Relaxed crystal structures

V2O5 (C2/m), relaxed in r2SCAN+rVV10:
{"group": "C2/m", "cell": {"a": 11.509, "b": 3.539, "c": 4.241, "beta": 90.38}, "sites": [["V", "4i", 0.1483, 0, 0.1091], ["O", "2a", 0, 0, 0], ["O", "4i", 0.1467, 0, 0.481], ["O", "4i", 0.3186, 0, 0.9988]]}

Ca10V6O25 (P-6), relaxed in r2SCAN+rVV10:
{"group": "P-6", "cell": {"a": 9.834, "c": 6.88}, "sites": [["Ca", "2h", "1/3", "2/3", 0.245], ["Ca", "2i", "2/3", "1/3", 0.2506], ["Ca", "3j", 0.2306, 1.0175, 0], ["Ca", "3k", 0.7224, -0.0043, 0.5], ["V", "3j", 0.416, 0.3832, 0], ["V", "3k", 0.6115, 0.6411, 0.5], ["O", "3j", 0.3465, 0.5098, 0], ["O", "3k", 0.678, 0.5109, 0.5], ["O", "3j", 0.6169, 0.4781, 0], ["O", "3k", 0.4075, 0.544, 0.5], ["O", "6l", 0.3537, 0.2627, 0.1975], ["O", "6l", 0.6766, 0.7657, 0.3077], ["O", "1a", 0, 0, 0]]}

Ca5V3O13 (P-6), relaxed in r2SCAN+rVV10:
{"group": "P-6", "cell": {"a": 9.924, "c": 6.791}, "sites": [["Ca", "2h", "1/3", "2/3", 0.2457], ["Ca", "2i", "2/3", "1/3", 0.2519], ["Ca", "3j", 0.2361, 0.0254, 0], ["Ca", "3k", 0.7214, 0.9873, 0.5], ["V", "3j", 0.4201, 0.3874, 0], ["V", "3k", 0.6061, 0.6358, 0.5], ["O", "3j", 0.3559, 0.516, 0], ["O", "3k", 0.6693, 0.5052, 0.5], ["O", "3j", 0.6195, 0.4787, 0], ["O", "3k", 0.404, 0.5421, 0.5], ["O", "6l", 0.3559, 0.2666, 0.1991], ["O", "6l", 0.6708, 0.7591, 0.3045], ["O", "2g", 0, 0, 0.1115]]}

Ca5V3O13 (P1), relaxed in r2SCAN+rVV10:
{"group": "P1", "cell": {"a": 6.954, "b": 9.434, "c": 9.697, "alpha": 118.21, "beta": 90.6, "gamma": 92.52}, "sites": [["Ca", "1a", 0, 0, 0], ["Ca", "1a", 0.015, 0.5623, 0.7576], ["Ca", "1a", 0.0729, 0.7929, 0.2572], ["Ca", "1a", 0.2711, 0.1534, 0.6608], ["Ca", "1a", 0.2885, 0.4212, 0.3138], ["Ca", "1a", 0.4967, 0.8081, 0.6978], ["Ca", "1a", 0.5384, 0.0557, 0.2639], ["Ca", "1a", 0.5896, 0.5721, 0.975], ["Ca", "1a", 0.775, 0.1463, 0.707], ["Ca", "1a", 0.7953, 0.4428, 0.2778], ["V", "1a", 0.007, 0.81, 0.6294], ["V", "1a", 0.0222, 0.1664, 0.3955], ["V", "1a", 0.0747, 0.3976, 0.9683], ["V", "1a", 0.5015, 0.1824, 0.0158], ["V", "1a", 0.5126, 0.4251, 0.5939], ["V", "1a", 0.5565, 0.773, 0.3448], ["O", "1a", 0.0159, 0.2757, 0.2971], ["O", "1a", 0.0516, 0.7658, 0.0168], ["O", "1a", 0.0725, 0.1918, 0.8839], ["O", "1a", 0.0884, 0.4977, 0.1704], ["O", "1a", 0.0963, 0.9071, 0.5309], ["O", "1a", 0.1733, 0.8193, 0.7656], ["O", "1a", 0.2412, 0.0854, 0.3831], ["O", "1a", 0.2498, 0.4545, 0.8814], ["O", "1a", 0.282, 0.4662, 0.5801], ["O", "1a", 0.3275, 0.1216, 0.1018], ["O", "1a", 0.4225, 0.7743, 0.1943], ["O", "1a", 0.4536, 0.667, 0.4313], ["O", "1a", 0.484, 0.0909, 0.8143], ["O", "1a", 0.511, 0.3888, 0.1031], ["O", "1a", 0.541, 0.3001, 0.6732], ["O", "1a", 0.5847, 0.3412, 0.401], ["O", "1a", 0.5861, 0.9668, 0.4855], ["O", "1a", 0.626, 0.6021, 0.725], ["O", "1a", 0.7075, 0.1346, 0.075], ["O", "1a", 0.7608, 0.6833, 0.2583], ["O", "1a", 0.8137, 0.9097, 0.7327], ["O", "1a", 0.8487, 0.7599, 0.9636], ["O", "1a", 0.8573, 0.4271, 0.9044], ["O", "1a", 0.8632, 0.0091, 0.2949], ["O", "1a", 0.9472, 0.6124, 0.5148], ["O", "1a", 0.9755, 0.2607, 0.5925]]}

Sr5V3O13 (P-6), relaxed in r2SCAN+rVV10:
{"group": "P-6", "cell": {"a": 10.045, "c": 7.352}, "sites": [["Sr", "2h", "1/3", "2/3", 0.2457], ["Sr", "2i", "2/3", "1/3", 0.2485], ["Sr", "3j", 0.2305, -0.005, 0], ["Sr", "3k", 0.7392, 0.011, 0.5], ["V", "3j", 0.4087, 0.3757, 0], ["V", "3k", 0.6072, 0.6394, 0.5], ["O", "3j", 0.324, 0.4875, 0], ["O", "3k", 0.6824, 0.519, 0.5], ["O", "3j", 0.605, 0.4781, 0], ["O", "3k", 0.4088, 0.5387, 0.5], ["O", "6l", 0.3567, 0.2602, 0.1867], ["O", "6l", 0.6674, 0.7601, 0.3189], ["O", "2g", 0, 0, 0.1033]]}

Sr2Ca3V3O13 (P-6), relaxed in r2SCAN+rVV10:
{"group": "P-6", "cell": {"a": 9.795, "c": 7.168}, "sites": [["Sr", "2h", "1/3", "2/3", 0.2475], ["Sr", "2i", "2/3", "1/3", 0.2468], ["Ca", "3j", 0.2261, 0.0013, 0], ["Ca", "3k", 0.7313, 0.0061, 0.5], ["V", "3j", 0.3996, 0.3736, 0], ["V", "3k", 0.6197, 0.6468, 0.5], ["O", "3j", 0.2995, 0.4747, 0], ["O", "3k", 0.7045, 0.5307, 0.5], ["O", "3j", 0.6013, 0.4891, 0], ["O", "3k", 0.4152, 0.5353, 0.5], ["O", "6l", 0.3504, 0.2554, 0.191], ["O", "6l", 0.6777, 0.7706, 0.3153], ["O", "2g", 0, 0, 0.1053]]}

BiMg2VO6 (Cmcm), relaxed in r2SCAN+rVV10:
{"group": "Cmcm", "cell": {"a": 7.883, "b": 12.215, "c": 5.433}, "sites": [["Bi", "4c", 0, 0.0935, 0.25], ["Mg", "8g", 0.3083, 0.0878, 0.75], ["V", "4c", 0, 0.6976, 0.25], ["O", "8e", 0.169, 0, 0], ["O", "8f", 0, 0.6152, 0.5084], ["O", "8g", 0.3244, 0.2757, 0.25]]}

Sr2Ca3V3O13 (P1), relaxed in r2SCAN+rVV10:
{"group": "P1", "cell": {"a": 7.068, "b": 9.713, "c": 9.779, "alpha": 119.67, "beta": 90.77, "gamma": 90.83}, "sites": [["Sr", "1a", 0, 0, 0], ["Sr", "1a", 0.0117, 0.5383, 0.7469], ["Ca", "1a", 0.0124, 0.7658, 0.2371], ["Sr", "1a", 0.2863, 0.1143, 0.6447], ["Ca", "1a", 0.2614, 0.4411, 0.3399], ["Ca", "1a", 0.5155, 0.7755, 0.7424], ["Ca", "1a", 0.5334, 0.0056, 0.2334], ["Ca", "1a", 0.5508, 0.5332, 0.9884], ["Sr", "1a", 0.7844, 0.109, 0.6786], ["Ca", "1a", 0.7712, 0.426, 0.2927], ["V", "1a", 0.0153, 0.7874, 0.6155], ["V", "1a", 0.0247, 0.1427, 0.384], ["V", "1a", 0.0534, 0.3771, 0.9711], ["V", "1a", 0.4996, 0.1645, 0.0164], ["V", "1a", 0.5268, 0.404, 0.5819], ["V", "1a", 0.5178, 0.7493, 0.3504], ["O", "1a", 0.0237, 0.2583, 0.2974], ["O", "1a", -0.1326, 0.7499, -0.0047], ["O", "1a", 0.0737, 0.1745, 0.8784], ["O", "1a", 0.0474, 0.4746, 0.1725], ["O", "1a", 0.053, 0.8892, 0.5152], ["O", "1a", 0.1826, 0.8164, 0.7555], ["O", "1a", 0.2225, 0.034, 0.3399], ["O", "1a", 0.2217, 0.4556, 0.9043], ["O", "1a", 0.3237, 0.5055, 0.6213], ["O", "1a", 0.3493, 0.0588, 0.066], ["O", "1a", 0.357, 0.7186, 0.2062], ["O", "1a", 0.4541, 0.6678, 0.4635], ["O", "1a", 0.5063, 0.07, 0.8149], ["O", "1a", 0.4619, 0.3661, 0.1108], ["O", "1a", 0.5423, 0.3029, 0.6834], ["O", "1a", 0.5366, 0.2945, 0.3792], ["O", "1a", 0.5503, 0.9493, 0.4619], ["O", "1a", 0.6974, 0.5461, 0.6469], ["O", "1a", 0.7156, 0.1526, 0.0858], ["O", "1a", 0.7175, 0.6556, 0.2506], ["O", "1a", 0.8173, 0.866, 0.7225], ["O", "1a", 0.6573, 0.7777, 0.9957], ["O", "1a", 0.8415, 0.4044, 0.9047], ["O", "1a", 0.8459, 0.0066, 0.3068], ["O", "1a", 0.9937, 0.5896, 0.4915], ["O", "1a", 1.0111, 0.2455, 0.5857]]}

Sr2Ca3V3O13 (P-1), relaxed in r2SCAN+rVV10:
{"group": "P-1", "cell": {"a": 7.036, "b": 9.679, "c": 9.708, "alpha": 118.57, "beta": 90.19, "gamma": 92}, "sites": [["Sr", "2i", 0.2094, 0.2219, 0.0126], ["Sr", "2i", 0.2724, 0.9854, 0.2355], ["Ca", "2i", 0.0005, 0.6502, 0.2924], ["Ca", "2i", 0.2309, 0.7577, 0.746], ["Ca", "2i", 0.4881, 0.6701, 0.3526], ["V", "2i", 0.2343, 0.012, 0.6288], ["V", "2i", 0.2561, 0.3762, 0.4039], ["V", "2i", 0.282, 0.6031, 0.9756], ["O", "2i", 0.0405, 0.1133, 0.7258], ["O", "2i", 0.0591, 0.6097, 0.9128], ["O", "2i", 0.0902, 0.9586, 0.9936], ["O", "2i", 0.0932, 0.2285, 0.3019], ["O", "2i", 0.1941, 0.8152, 0.5096], ["O", "2i", 0.215, 0.4698, 0.6028], ["O", "2i", 0.2526, 0.4895, 0.3135], ["O", "2i", 0.2787, 0.6904, 0.1767], ["O", "2i", 0.3237, 0.4052, 0.8769], ["O", "2i", 0.3257, 0.1036, 0.5293], ["O", "2i", 0.3764, 0.0222, 0.7771], ["O", "2i", 0.4217, 0.7211, 0.9268], ["O", "2i", 0.4677, 0.2885, 0.381]]}
